Relaxed structures from a DFT study of interstitial N in a stack of amorphous HfO2 between W(110) electrodes with 6.2 more O per nm²

They can include metastable forms and reference structures, such as a clean host or a free molecule. Learned potentials proposed many of the starting structures, and made any amorphous part.

A periodic cell (Hf52NO118W80), relaxed in r2SCAN:
251
Lattice="10.3903 0 0 -0.9665 10.9352 0 -1.0394 0.0606 28.8357" pbc="T T T"
W 0.139 2.03 0.039
W 7.907 2.567 0.028
W 5.184 3.373 0
W 7.706 5.372 0.005
W 7.16 10.823 0.022
W 2.549 4.053 0.058
W -0.09 4.805 0.333
W 0.879 8.523 2.143
W 5.96 9.869 2.147
W 3.278 10.578 2.134
W 1.59 0.315 2.182
W 9.342 0.988 2.234
W 6.664 1.669 2.221
W 4.015 2.359 2.166
W 6.459 4.395 2.219
W 3.792 5.088 2.222
W 8.835 6.5 2.234
W 6.203 7.137 2.166
W 3.554 7.848 2.166
W 8.61 9.188 2.17
W 1.374 3.014 2.252
W 9.089 3.705 2.289
W 1.142 5.81 2.27
W 5.448 0.668 4.411
W 5.219 3.397 4.445
W 4.994 6.14 4.43
W 7.408 8.18 4.436
W 4.732 8.879 4.401
W 2.074 9.553 4.437
W 7.15 10.914 4.449
W 2.793 1.333 4.452
W 0.144 2.021 4.497
W 7.88 2.709 4.481
W 2.569 4.083 4.458
W -0.101 4.759 4.486
W 7.637 5.443 4.466
W 2.332 6.832 4.453
W -0.337 7.499 4.455
W -0.585 10.229 4.451
W 3.551 7.837 6.637
W 5.951 9.86 6.627
W 9.337 0.977 6.744
W 6.665 1.683 6.651
W 3.991 2.375 6.655
W 1.349 3.042 6.738
W 6.433 4.395 6.707
W 3.809 5.086 6.677
W 1.095 5.788 6.677
W 6.194 7.137 6.691
W 0.847 8.538 6.672
W 8.596 9.176 6.691
W 3.263 10.56 6.677
W 1.586 0.307 6.761
W 9.103 3.727 6.78
W 8.86 6.452 6.763
W 2.31 6.87 8.612
W 5.488 0.674 8.704
W 2.622 4.167 8.842
W 7.102 10.867 8.833
W 7.881 2.653 8.935
W 7.714 5.355 8.941
W 4.725 8.807 8.917
W -0.561 10.08 8.905
W 3.009 1.448 9.01
W 0.29 2.057 9.016
W 5.311 3.32 8.963
W 5.11 6.097 8.988
W -0.278 7.366 8.986
W 7.342 8.085 8.957
W 2.083 9.638 8.974
W 0.14 4.674 9.199
N 5.779 7.608 10.136
O 3.254 5.851 10.225
O 7.968 9.655 10.24
O 5.37 10.392 10.193
O 3.523 3.071 10.295
O 8.315 6.854 10.303
O 0.616 0.564 10.37
O 8.281 1.294 10.486
O 8.118 4.015 10.455
O 3.317 8.766 10.53
O 5.595 4.566 10.672
O 3.085 0.166 10.79
O 0.261 3.225 10.754
O 0.254 6.212 10.804
Hf 1.794 7.587 11.421
Hf 6.669 2.904 11.639
O 0.007 8.608 11.757
Hf 3.839 10.451 11.835
Hf 3.979 4.901 11.947
Hf 6.951 10.615 11.89
Hf 0.478 10.589 12.01
O 6.199 1.004 12.102
Hf 9.082 7.182 12.19
O 9.826 0.195 12.548
Hf -0.098 2.43 12.564
O 5.385 9.292 12.555
O 2.601 6.322 12.739
O 2.296 9.245 12.749
O 7.866 8.805 12.844
O 1.722 1.499 12.921
O 8.24 2.56 12.888
O 5.197 3.451 13.073
O 2.702 3.852 13.119
O 5.15 6.034 13.247
O 7.788 6.407 13.636
O 0.024 6.522 13.563
O 4.189 0.396 13.725
Hf 6.129 7.817 13.719
O -0.12 4.053 13.784
O 0.247 9.886 14.136
O 7.722 0.138 14.23
Hf 3.242 2.158 14.193
Hf 1.603 5.239 14.197
Hf 8.692 10.185 14.543
O -0.403 1.46 14.581
Hf 2.182 9.79 14.74
Hf 5.412 4.743 14.841
Hf 8.053 2.168 14.909
O 7.302 4.079 14.915
Hf 9.082 5.511 14.954
O 4.506 8.661 14.96
O 7.123 8.823 15.261
O 1.919 3.25 15.491
O 3.44 5.483 15.482
O 4.563 2.993 15.641
O 2.35 0.764 15.657
O 2.133 7.987 15.799
Hf 5.545 10.239 15.83
O 0.569 5.582 15.93
O 5.799 6.6 15.856
O -1.11 7.572 15.959
O 6.665 1.356 16.178
Hf 0.585 1.857 16.347
O 9.23 2.989 16.382
O 3.499 10.43 16.411
O 8.815 10.86 16.478
Hf 3.888 7.33 16.611
O 8.205 5.528 16.862
Hf 7.44 7.488 16.936
Hf 2.82 4.236 17.208
Hf 0.61 7.369 17.156
O 0.636 9.511 17.344
Hf 5.461 2.386 17.492
O 6.21 9.258 17.45
Hf 2.961 0.066 17.633
O 4.898 4.439 17.699
O 2.54 6.231 17.7
O 0.864 3.388 17.788
O 3.457 2.093 17.989
Hf 9.235 4.209 18.062
O 7.308 3.228 18.182
O 1.067 0.96 18.283
Hf -1.122 10.196 18.438
O -0.046 5.826 18.463
O 8.699 8.201 18.498
O 4.08 8.405 18.541
O 5.803 0.595 18.623
O 6.534 6.775 18.738
O 8.445 0.075 19.044
O 1.244 7.816 19.138
O 2.517 4.285 19.293
Hf 6.153 4.831 19.347
Hf 5.758 9.756 19.417
O 2.3 10.667 19.552
Hf 7.728 1.896 19.74
Hf 1.45 2.58 19.719
O -0.782 2.675 19.698
O 5.621 2.783 19.791
O 8.147 5.12 19.758
Hf 1.318 5.812 19.954
Hf 2.748 8.562 20.096
Hf 8.135 7.136 20.184
O -0.621 9.894 20.345
Hf 4.673 1.09 20.405
O 6.691 8.569 20.826
O 3.085 2.225 20.945
O 4.208 9.872 20.855
O 6.861 0.61 20.982
O 2.846 6.652 21.016
O -0.359 6.784 21.004
O 0.821 4.107 21.133
O 5.826 5.229 21.225
O 0.83 1.443 21.577
O 7.763 2.934 21.621
O 1.799 9.197 21.84
Hf 0.106 10.26 22.07
Hf -0.609 3.006 22.17
O 7.754 6.888 22.402
O 4.852 1.112 22.476
O 4.128 8.098 22.806
Hf 6.902 1.355 22.944
Hf 2.439 2.287 22.937
Hf 6.979 4.885 22.867
Hf 6.127 8.144 22.908
Hf 3.475 10.039 22.885
O 9.129 4.787 23.026
Hf 3.329 6.174 23.004
Hf -0.55 6.74 22.999
O 2.643 0.231 23.239
O 8.931 1.302 23.2
O -0.903 8.897 23.177
O 5.716 10.144 23.333
O 3.029 4.202 23.435
O 1.42 6.718 23.491
O 5.424 6.147 23.576
O 6.292 3.195 23.692
O 0.611 2.641 23.832
O 3.645 10.159 24.911
O 0.807 0.121 24.984
O 3.024 2.074 24.976
O 6.232 8.181 24.987
O 6.786 1.173 25.111
Hf -0.745 1.416 25.108
O 7.26 5.296 25.136
O -0.842 7.017 25.057
O 3.352 6.363 25.195
O 1.1 8.972 25.175
O 7.837 10.447 25.235
Hf -0.971 9.157 25.291
Hf 1.839 10.97 25.384
O 8.709 3.157 25.474
Hf 2.82 4.033 25.626
O 0.962 4.958 25.553
Hf 5.791 10.135 25.643
O 4.835 4.333 25.731
Hf 1.441 7.015 25.711
Hf 6.528 3.145 25.757
Hf 5.483 6.334 25.805
Hf -1.181 5.081 26.183
O 0.078 6.648 27.278
O 4.786 7.649 27.344
O 2.835 0.184 27.384
O -0.037 1.03 27.351
O 2.486 3.004 27.442
O 7.304 4.117 27.384
O 2.14 8.257 27.445
O -0.619 9.132 27.374
O 4.61 10.425 27.416
O 5.28 2.315 27.461
O 7.026 9.667 27.465
O -0.27 3.802 27.646
W 1.742 1.328 28.731
W -1.229 7.506 28.741
W 6.501 8.024 28.724
W 3.76 8.821 28.71
W 1.107 9.53 28.737
W -1.618 10.344 28.727
W 4.474 0.639 28.752
W 4.142 6.073 28.81
W 1.483 6.743 28.817

A periodic cell (Hf52NO118W80), relaxed in r2SCAN:
251
Lattice="10.3903 0 0 -0.9665 10.9352 0 -1.0394 0.0606 28.8357" pbc="T T T"
W 0.162 2.05 0.034
W 7.927 2.585 0.022
W 7.175 10.835 0.015
W 2.571 4.072 0.052
W -0.054 4.829 0.327
W 0.907 8.551 2.134
W 5.986 9.895 2.144
W 3.307 10.604 2.124
W 1.622 0.341 2.175
W 9.372 1.013 2.221
W 6.693 1.692 2.216
W 4.041 2.384 2.16
W 1.407 3.039 2.248
W 6.486 4.42 2.208
W 3.816 5.112 2.213
W 8.867 6.53 2.217
W 6.231 7.163 2.157
W 3.576 7.875 2.157
W 8.639 9.214 2.161
W 9.118 3.731 2.276
W 1.172 5.833 2.267
W 5.475 0.701 4.409
W 5.238 3.429 4.434
W 7.661 5.472 4.45
W 5.009 6.176 4.413
W 2.357 6.862 4.441
W 7.433 8.214 4.42
W 4.751 8.916 4.395
W 2.099 9.588 4.427
W -0.55 10.259 4.433
W 7.19 10.938 4.436
W 2.827 1.365 4.457
W 0.179 2.052 4.497
W 7.918 2.731 4.454
W 2.593 4.104 4.461
W -0.07 4.788 4.468
W -0.317 7.527 4.45
W 6.712 1.72 6.619
W 6.486 4.459 6.631
W 6.216 7.19 6.649
W 3.566 7.891 6.618
W 0.875 8.588 6.641
W 5.984 9.892 6.615
W 9.38 1.004 6.722
W 4.033 2.413 6.702
W 9.138 3.77 6.748
W 3.829 5.143 6.658
W 1.103 5.805 6.669
W 8.624 9.203 6.695
W 3.287 10.608 6.699
W 1.622 0.35 6.786
W 1.396 3.083 6.766
W 8.873 6.489 6.757
W 2.276 6.927 8.594
W 5.576 0.678 8.7
W 8.125 0.018 8.827
W 5.402 3.411 8.803
W 4.986 6.162 8.839
W 8.003 2.729 8.851
W 2.582 4.221 8.928
W -0.231 7.413 8.922
W 7.369 8.155 8.917
W 4.796 8.814 8.896
W -0.505 10.138 8.9
W 7.535 5.47 9.03
W 2.109 9.683 8.954
W 0.357 2.037 9.061
W -0.072 4.664 9.217
W 3.151 1.706 9.256
O 3.308 6 10.148
N 4.964 1.947 10.208
O 7.957 9.665 10.226
O 5.411 10.349 10.206
O 8.338 4.122 10.333
O 0.591 0.569 10.426
O 5.695 4.871 10.373
O 8.24 1.334 10.512
O 7.897 6.909 10.502
O 3.38 8.74 10.505
O 0.259 3.213 10.746
O 2.928 3.397 10.734
O 0.08 6.302 10.747
O 3.053 0.091 10.819
Hf 6.647 2.649 11.446
Hf 1.777 7.572 11.401
O 0.003 8.63 11.728
Hf 3.974 4.811 11.8
Hf 3.851 10.422 11.837
Hf 6.962 10.506 11.918
Hf 0.479 10.59 12.075
Hf 9.04 7.185 12.191
O 6.299 0.834 12.28
Hf -0.177 2.386 12.521
O 5.388 9.163 12.501
O 9.82 0.161 12.575
O 2.455 6.108 12.571
O 5.494 3.628 12.781
O 2.348 9.127 12.765
O 1.695 1.573 12.925
O 8.203 2.548 12.876
O 7.877 8.798 12.904
O 5.047 6.127 13.201
O 3.155 3.919 13.483
O -0.01 6.482 13.559
O 4.108 0.346 13.701
O -0.04 4 13.743
O 7.765 6.384 13.656
Hf 6.1 7.763 13.778
O 0.268 9.872 14.135
Hf 1.61 5.171 14.214
O 7.73 0.079 14.291
Hf 3.137 2.051 14.314
O -0.441 1.438 14.6
Hf 5.312 4.673 14.646
Hf 8.685 10.16 14.584
Hf 2.208 9.707 14.753
Hf 7.998 2.161 14.878
O 7.223 4.059 14.92
Hf 9.062 5.474 14.944
O 4.474 8.661 14.995
O 7.117 8.799 15.312
O 4.613 2.899 15.569
O 1.867 3.213 15.563
O 3.422 5.472 15.563
O 2.264 0.712 15.704
O 5.774 6.562 15.814
O 2.125 7.939 15.827
O 0.569 5.566 15.923
Hf 5.549 10.217 15.875
O -1.126 7.54 15.963
O 6.676 1.322 16.206
O 9.194 3.021 16.344
Hf 0.506 1.832 16.387
O 3.469 10.452 16.404
O 8.795 10.842 16.515
Hf 3.884 7.266 16.627
O 8.19 5.504 16.856
Hf 7.407 7.439 16.932
Hf 0.579 7.343 17.168
Hf 2.771 4.225 17.255
O 0.603 9.477 17.36
Hf 5.433 2.364 17.464
O 6.185 9.212 17.485
Hf 2.925 0.042 17.643
O 4.833 4.386 17.733
O 0.79 3.363 17.836
O 2.502 6.212 17.771
O 3.429 2.066 17.967
Hf 9.186 4.193 18.066
O 7.272 3.203 18.188
O 1.031 0.93 18.319
O -0.09 5.807 18.471
O 8.665 8.165 18.504
Hf -1.151 10.156 18.462
O 5.778 0.575 18.631
O 4.049 8.392 18.563
O 6.492 6.73 18.731
O 8.415 0.048 19.056
O 1.194 7.804 19.159
O 2.482 4.244 19.319
Hf 6.101 4.795 19.354
Hf 5.723 9.732 19.43
O 2.264 10.647 19.565
Hf 7.685 1.867 19.745
Hf 1.4 2.547 19.742
O -0.827 2.644 19.752
O 5.595 2.755 19.814
O 8.103 5.088 19.771
Hf 1.293 5.794 19.946
Hf 2.708 8.549 20.099
Hf 8.102 7.101 20.181
Hf 4.642 1.07 20.41
O -0.661 9.858 20.371
O 6.658 8.537 20.829
O 3.052 2.2 20.95
O 4.174 9.855 20.871
O 6.832 0.585 20.997
O 2.817 6.635 21.017
O -0.391 6.754 21.006
O 0.793 4.09 21.148
O 5.774 5.214 21.231
O 0.801 1.416 21.589
O 7.711 2.929 21.634
O 1.77 9.175 21.858
Hf 0.078 10.238 22.085
Hf -0.651 2.991 22.154
O 7.727 6.863 22.403
O 4.823 1.097 22.483
O 4.105 8.082 22.818
Hf 6.866 1.348 22.947
Hf 2.408 2.271 22.934
Hf 6.949 4.863 22.852
Hf 6.106 8.127 22.903
Hf 3.447 10.022 22.889
O 9.1 4.766 23.027
Hf 3.309 6.159 22.99
Hf -0.576 6.716 22.995
O 2.621 0.218 23.244
O 8.9 1.289 23.192
O -0.934 8.871 23.187
O 5.692 10.131 23.341
O 3.01 4.187 23.433
O 1.399 6.701 23.491
O 5.402 6.134 23.577
O 6.252 3.187 23.701
O 0.581 2.626 23.828
O 3.624 10.152 24.918
O 0.784 0.103 24.978
O 2.994 2.064 24.977
O 6.233 8.169 24.983
O 6.778 1.168 25.115
Hf -0.762 1.41 25.085
O 7.241 5.283 25.131
O -0.858 6.997 25.063
O 3.339 6.352 25.193
O 1.079 8.96 25.168
O 7.822 10.439 25.225
Hf -0.995 9.141 25.29
Hf 1.816 10.959 25.382
O 8.698 3.15 25.471
Hf 2.809 4.027 25.606
O 0.951 4.951 25.554
Hf 5.779 10.127 25.627
O 4.818 4.328 25.74
Hf 1.431 7.007 25.699
Hf 6.518 3.144 25.753
Hf 5.472 6.329 25.791
Hf -1.195 5.072 26.174
O 0.086 6.657 27.283
O 4.804 7.661 27.338
O 2.854 0.204 27.382
O -0.014 1.043 27.353
O 2.511 3.021 27.447
O 7.315 4.122 27.373
O 2.157 8.27 27.434
O -0.606 9.145 27.373
O 4.624 10.439 27.41
O 5.293 2.327 27.46
O 7.045 9.681 27.463
O -0.26 3.812 27.637
W 4.493 0.657 28.746
W 1.763 1.351 28.727
W -1.211 7.529 28.741
W 6.517 8.041 28.715
W 3.779 8.839 28.701
W 1.129 9.548 28.727
W -1.605 10.36 28.719
W 4.173 3.455 28.832
W 6.697 5.448 28.824
W 4.166 6.095 28.807
W 1.504 6.77 28.813

A periodic cell (Hf52NO118W80), relaxed in r2SCAN:
251
Lattice="10.3903 0 0 -0.9665 10.9352 0 -1.0394 0.0606 28.8357" pbc="T T T"
W 0.129 2.047 0.015
W 7.896 2.58 0.019
W 2.539 4.072 0.042
W 7.148 10.837 0.011
W -0.1 4.824 0.316
W 4.008 2.38 2.147
W 0.872 8.543 2.123
W 5.953 9.89 2.138
W 3.276 10.604 2.117
W 1.583 0.333 2.154
W 9.327 1.012 2.219
W 6.658 1.696 2.206
W 1.367 3.036 2.226
W 6.445 4.414 2.207
W 3.78 5.113 2.202
W 8.822 6.526 2.225
W 6.195 7.159 2.156
W 3.543 7.871 2.151
W 8.603 9.209 2.156
W 9.076 3.73 2.267
W 1.129 5.831 2.255
W 5.44 0.691 4.405
W 2.791 1.357 4.42
W 5.207 3.431 4.424
W 2.559 4.097 4.443
W 4.975 6.166 4.413
W 2.326 6.847 4.431
W 7.39 8.216 4.43
W 4.727 8.902 4.38
W 2.061 9.572 4.41
W -0.591 10.244 4.415
W 7.143 10.935 4.437
W 0.134 2.041 4.468
W 7.861 2.729 4.469
W -0.12 4.782 4.451
W 7.624 5.467 4.455
W -0.35 7.519 4.45
W 1.066 5.779 6.645
W 6.192 7.174 6.646
W 3.556 7.878 6.608
W 0.858 8.579 6.647
W 3.307 10.582 6.646
W 1.599 0.323 6.691
W 9.339 1.006 6.693
W 6.662 1.705 6.653
W 4.003 2.394 6.663
W 1.322 3.098 6.685
W 9.089 3.761 6.743
W 6.417 4.427 6.684
W 3.784 5.09 6.671
W 8.606 9.206 6.712
W 5.94 9.9 6.654
W 8.852 6.476 6.752
W 2.307 6.808 8.569
W 2.824 1.384 8.704
W 5.437 0.664 8.819
W 4.975 6.161 8.817
W 7.138 10.928 8.844
W 7.937 2.685 8.86
W 2.611 4.08 8.945
W 7.391 8.139 8.891
W 4.803 8.739 8.914
W 2.144 9.511 8.939
W 0.318 2.008 8.99
W 5.296 3.287 8.967
W 7.568 5.433 8.984
W -0.127 7.46 8.992
W -0.556 10.25 8.97
W -0.063 4.723 9.16
O 3.792 0.306 10.227
O 3.292 5.954 10.196
O 8.007 9.66 10.216
O 5.461 10.362 10.189
O 8.394 4.117 10.335
O 5.862 5.017 10.291
N 0.564 9.087 10.268
O 8.033 6.897 10.418
O 8.396 1.335 10.543
O 3.803 3.386 10.517
O 0.679 0.659 10.586
O 0.415 3.251 10.611
O 3.427 8.735 10.557
O 0.138 6.186 10.724
Hf 1.788 7.509 11.342
Hf 6.999 2.791 11.562
Hf 4.204 4.973 11.821
Hf 6.94 10.428 11.903
Hf 3.846 10.496 11.915
O 6.311 1.001 12.149
Hf 0.286 10.116 12.121
Hf 0.111 2.045 12.241
Hf 8.998 6.819 12.239
O 0.082 8.031 12.515
O 2.451 6.099 12.646
O 5.324 9.275 12.562
O 8.835 10.896 12.638
O 1.964 0.989 12.744
O 5.834 3.858 12.728
O 2.258 9.313 12.703
O 7.756 8.631 12.756
O 8.567 2.661 12.867
O 5.089 6.235 13.204
O 1.235 3.266 13.294
O -0.33 5.43 13.418
O 3.57 3.977 13.516
O 4.263 0.429 13.802
Hf 6.122 7.827 13.825
O 7.727 6.41 13.854
O 7.742 0.128 14.231
Hf 2.99 2.103 14.163
Hf 1.646 5.011 14.157
O 0.219 9.782 14.306
O -0.323 1.429 14.577
Hf 5.314 4.67 14.674
Hf 8.685 10.195 14.69
Hf 8.115 2.185 14.833
Hf 2.209 9.829 14.754
O 7.235 4.018 14.981
O 4.475 8.727 15.002
Hf 8.949 5.467 15.162
O 7.15 8.876 15.348
O 4.617 2.903 15.585
O 1.955 3.267 15.628
O 3.456 5.509 15.575
O 2.273 0.763 15.683
O 0.58 5.64 15.805
O 5.768 6.626 15.85
O 2.142 8.048 15.843
Hf 5.532 10.289 15.869
O -1.178 7.47 16.031
O 6.774 1.366 16.191
O 9.329 3.239 16.183
Hf 0.558 1.882 16.397
O 3.481 10.519 16.442
O 9.723 0.04 16.567
Hf 3.875 7.323 16.617
O 8.059 5.507 17.05
Hf 7.35 7.477 17.012
Hf 0.61 7.371 17.139
Hf 2.856 4.253 17.269
Hf 5.469 2.371 17.419
O 0.562 9.518 17.363
O 6.134 9.242 17.479
Hf 2.921 0.079 17.658
O 4.897 4.403 17.727
O 2.487 6.238 17.752
O 0.798 3.399 17.857
O 3.461 2.084 17.999
Hf 9.202 4.193 18.135
O 7.327 3.163 18.171
O 1.052 0.974 18.322
O -0.093 5.834 18.432
Hf -1.139 10.193 18.506
O 5.812 0.6 18.638
O 8.616 8.23 18.552
O 4.031 8.408 18.578
O 6.461 6.789 18.817
O 8.413 0.04 19.084
O 1.19 7.834 19.136
O 2.517 4.282 19.325
Hf 6.137 4.804 19.362
Hf 5.713 9.737 19.442
O 2.268 10.676 19.568
O -0.822 2.647 19.745
Hf 7.688 1.861 19.754
Hf 1.428 2.583 19.753
O 5.631 2.783 19.823
O 8.12 5.104 19.811
Hf 1.299 5.825 19.917
Hf 2.689 8.583 20.107
Hf 8.084 7.133 20.22
Hf 4.656 1.106 20.404
O -0.625 9.93 20.394
O 6.66 8.582 20.873
O 4.165 9.877 20.87
O 6.825 0.596 21.012
O 3.074 2.243 20.958
O 2.797 6.666 21.017
O -0.389 6.788 20.995
O 0.772 4.128 21.112
O 5.776 5.22 21.234
O 0.822 1.462 21.599
O 7.725 2.939 21.644
O 1.76 9.2 21.873
Hf 0.079 10.275 22.133
Hf -0.642 3.009 22.165
O 7.725 6.876 22.409
O 4.829 1.123 22.482
O 4.103 8.103 22.817
Hf 2.421 2.297 22.943
Hf 6.95 4.876 22.857
Hf 6.103 8.145 22.918
Hf 3.454 10.048 22.888
Hf 6.873 1.364 22.955
O 9.106 4.786 23.032
Hf 3.307 6.182 22.989
Hf -0.567 6.732 22.986
O 2.638 0.246 23.24
O 8.91 1.3 23.195
O -0.949 8.877 23.18
O 3.008 4.211 23.436
O 5.686 10.147 23.353
O 1.399 6.721 23.491
O 5.399 6.151 23.578
O 6.25 3.201 23.703
O 0.587 2.655 23.835
O 0.774 0.105 24.912
O 3.611 10.167 24.919
O 2.992 2.079 24.983
O 6.228 8.184 24.996
O 6.769 1.182 25.119
Hf -0.762 1.423 25.099
O 7.235 5.298 25.132
O -0.867 7.01 25.051
O 3.332 6.37 25.191
O 1.064 8.974 25.169
O 7.814 10.455 25.236
Hf -1.012 9.148 25.282
Hf 1.805 10.97 25.377
O 8.687 3.164 25.465
O 0.941 4.967 25.547
Hf 2.799 4.044 25.615
Hf 5.769 10.143 25.636
O 4.811 4.342 25.736
Hf 1.422 7.022 25.698
Hf 6.507 3.156 25.757
Hf 5.461 6.341 25.794
Hf -1.199 5.085 26.158
O -0.04 1.053 27.317
O 0.063 6.661 27.271
O 4.771 7.661 27.338
O 2.826 0.203 27.373
O 2.475 3.018 27.436
O 7.294 4.136 27.38
O 2.131 8.272 27.429
O -0.634 9.148 27.363
O 4.598 10.443 27.407
O 5.267 2.333 27.453
O 7.013 9.679 27.46
O -0.283 3.818 27.632
W 4.459 0.652 28.742
W 1.732 1.35 28.715
W -1.241 7.528 28.731
W 6.478 8.037 28.718
W 3.745 8.84 28.7
W 1.095 9.547 28.72
W -1.631 10.363 28.712
W 4.137 3.457 28.82
W 6.66 5.454 28.831
W 4.128 6.087 28.801
W 1.47 6.766 28.804

A periodic cell (Hf52O118W80), relaxed in r2SCAN:
250
Lattice="10.3903 0 0 -0.9665 10.9352 0 -1.0394 0.0606 28.8357" pbc="T T T"
W 0.1 2.037 0.028
W 7.867 2.569 0.024
W 7.673 5.383 0.002
W 7.119 10.826 0.02
W 2.512 4.06 0.053
W -0.129 4.813 0.324
W 0.844 8.534 2.132
W 5.922 9.881 2.147
W 3.246 10.595 2.129
W 1.555 0.325 2.166
W 9.299 1.001 2.226
W 6.626 1.684 2.218
W 3.978 2.37 2.157
W 1.337 3.026 2.238
W 6.416 4.403 2.215
W 3.75 5.101 2.21
W 8.792 6.516 2.227
W 6.164 7.149 2.163
W 3.513 7.862 2.16
W 8.575 9.199 2.163
W 9.045 3.718 2.274
W 1.101 5.821 2.263
W 5.406 0.681 4.417
W 2.759 1.345 4.438
W 5.17 3.421 4.436
W 4.938 6.158 4.421
W 2.294 6.837 4.442
W 7.357 8.202 4.434
W 4.693 8.892 4.394
W 2.031 9.564 4.424
W -0.621 10.234 4.424
W 7.111 10.923 4.444
W 0.103 2.029 4.48
W 7.831 2.716 4.476
W 2.527 4.085 4.454
W -0.15 4.771 4.454
W 7.587 5.455 4.456
W -0.383 7.512 4.452
W 1.035 5.77 6.649
W 3.508 7.867 6.629
W 1.561 0.307 6.713
W 9.312 0.986 6.713
W 6.624 1.691 6.654
W 3.966 2.38 6.681
W 1.289 3.085 6.701
W 9.054 3.747 6.741
W 6.383 4.417 6.687
W 3.743 5.083 6.687
W 8.816 6.466 6.731
W 6.157 7.163 6.651
W 0.822 8.559 6.653
W 8.566 9.2 6.707
W 5.903 9.889 6.658
W 3.265 10.563 6.679
W 2.232 6.845 8.587
W 2.795 1.371 8.737
W 5.416 0.665 8.835
W 4.945 6.162 8.817
W 7.117 10.922 8.844
W 7.905 2.685 8.855
W 2.579 4.08 8.944
W -0.293 7.389 8.907
W 7.369 8.142 8.893
W 4.783 8.735 8.922
W 0.274 1.981 9.01
W 5.273 3.28 8.966
W 7.545 5.441 8.99
W 2.091 9.525 9.01
W -0.496 10.138 8.992
W -0.092 4.674 9.153
O 3.251 5.95 10.181
O 7.994 9.669 10.218
O 5.455 10.37 10.205
O 3.777 0.311 10.278
O 8.381 4.115 10.333
O 5.844 5.032 10.294
O 7.999 6.899 10.44
O 8.437 1.35 10.511
O 3.782 3.401 10.518
O 0.719 0.642 10.552
O 0.415 3.243 10.619
O 3.459 8.728 10.564
O 0.128 6.212 10.699
Hf 1.825 7.519 11.333
Hf 7.024 2.809 11.564
Hf 4.216 4.986 11.805
Hf 3.913 10.49 11.909
Hf 7 10.458 11.907
Hf 0.419 10.244 12.008
O 6.373 1.007 12.156
Hf 9.029 6.912 12.204
O 0.09 8.225 12.199
Hf 0.137 2.095 12.281
O 5.4 9.266 12.548
O 2.512 6.148 12.64
O 8.917 10.926 12.594
O 2.007 1.098 12.749
O 5.839 3.853 12.72
O 2.316 9.326 12.686
O 7.846 8.687 12.825
O 8.592 2.693 12.872
O 5.123 6.235 13.199
O 1.159 3.376 13.335
O -0.22 5.67 13.431
O 3.573 3.988 13.5
O 4.307 0.432 13.797
O 7.755 6.404 13.801
Hf 6.163 7.826 13.823
O 7.797 0.129 14.214
Hf 3.071 2.116 14.194
Hf 1.71 5.064 14.175
O 0.281 9.776 14.235
O -0.286 1.426 14.558
Hf 8.744 10.174 14.628
Hf 5.356 4.678 14.656
Hf 2.247 9.822 14.737
Hf 8.147 2.183 14.836
O 7.281 4.03 14.963
O 4.515 8.726 14.985
Hf 8.994 5.495 15.129
O 7.188 8.874 15.348
O 4.688 2.884 15.541
O 2.014 3.253 15.639
O 3.497 5.508 15.569
O 2.312 0.745 15.673
O 0.615 5.598 15.839
O 5.81 6.624 15.833
O 2.173 8.033 15.819
Hf 5.579 10.284 15.857
O -1.129 7.472 16.005
O 6.815 1.356 16.191
O 9.354 3.21 16.185
Hf 0.595 1.866 16.382
O 3.522 10.508 16.437
O 8.81 10.945 16.533
Hf 3.917 7.331 16.607
O 8.11 5.515 17.018
Hf 7.389 7.479 17.002
Hf 0.655 7.36 17.149
Hf 2.854 4.27 17.286
Hf 5.488 2.365 17.407
O 0.603 9.499 17.364
O 6.153 9.232 17.473
Hf 2.956 0.067 17.651
O 4.902 4.391 17.719
O 2.532 6.263 17.736
O 0.822 3.38 17.846
O 3.489 2.078 17.983
Hf 9.228 4.188 18.111
O 7.338 3.169 18.164
O 1.078 0.962 18.313
O -0.049 5.816 18.436
Hf -1.12 10.188 18.484
O 5.83 0.604 18.636
O 8.64 8.216 18.55
O 4.053 8.419 18.582
O 6.477 6.778 18.788
O 8.432 0.041 19.067
O 1.204 7.822 19.153
O 2.498 4.293 19.332
Hf 6.159 4.795 19.348
Hf 5.722 9.741 19.435
O 2.287 10.671 19.562
Hf 7.704 1.86 19.749
O -0.807 2.65 19.727
Hf 1.423 2.579 19.753
O 5.646 2.784 19.825
O 8.142 5.105 19.782
Hf 1.28 5.825 19.967
Hf 2.711 8.573 20.112
Hf 8.076 7.125 20.217
Hf 4.664 1.108 20.4
O -0.613 9.932 20.378
O 6.656 8.572 20.863
O 4.176 9.881 20.871
O 6.843 0.594 21.009
O 3.072 2.235 20.953
O 2.807 6.659 21.029
O -0.398 6.784 21.006
O 0.777 4.118 21.14
O 5.824 5.237 21.218
O 0.817 1.459 21.604
O 7.739 2.934 21.642
O 1.767 9.203 21.866
Hf 0.082 10.273 22.12
Hf -0.639 3.006 22.188
O 7.724 6.885 22.419
O 4.831 1.124 22.477
O 4.097 8.106 22.817
Hf 2.42 2.297 22.945
Hf 6.951 4.88 22.868
Hf 6.096 8.145 22.921
Hf 3.453 10.052 22.888
Hf 6.877 1.361 22.954
O 9.101 4.79 23.044
Hf 3.297 6.185 23.01
Hf -0.58 6.741 23.002
O 2.632 0.245 23.244
O 8.909 1.299 23.212
O -0.946 8.888 23.183
O 3 4.212 23.44
O 5.685 10.148 23.352
O 1.387 6.726 23.498
O 5.391 6.148 23.576
O 6.252 3.2 23.7
O 0.588 2.652 23.85
O 0.773 0.113 24.939
O 3.608 10.164 24.919
O 2.995 2.078 24.984
O 6.208 8.183 24.999
O 6.753 1.18 25.119
Hf -0.768 1.422 25.121
O 7.225 5.301 25.14
O -0.878 7.017 25.059
O 3.321 6.372 25.199
O 1.061 8.975 25.178
O 7.806 10.455 25.247
Hf -1.013 9.156 25.29
Hf 1.804 10.97 25.383
O 8.674 3.162 25.471
Hf 2.786 4.039 25.625
O 0.929 4.966 25.554
Hf 5.757 10.142 25.644
O 4.799 4.34 25.734
Hf 1.409 7.021 25.712
Hf 6.492 3.151 25.76
Hf 5.449 6.339 25.805
Hf -1.213 5.084 26.168
O -0.065 1.046 27.329
O 0.043 6.655 27.277
O 4.748 7.655 27.345
O 2.803 0.197 27.381
O 2.45 3.012 27.441
O 7.271 4.129 27.387
O 2.107 8.266 27.441
O -0.656 9.14 27.372
O 4.574 10.437 27.411
O 5.243 2.326 27.458
O 6.99 9.673 27.467
O -0.307 3.811 27.64
W 4.432 0.643 28.749
W 1.704 1.339 28.723
W -1.265 7.517 28.738
W 6.454 8.029 28.723
W 3.722 8.831 28.709
W 1.07 9.539 28.73
W -1.657 10.354 28.721
W 4.108 3.444 28.83
W 4.102 6.079 28.806
W 1.447 6.756 28.813
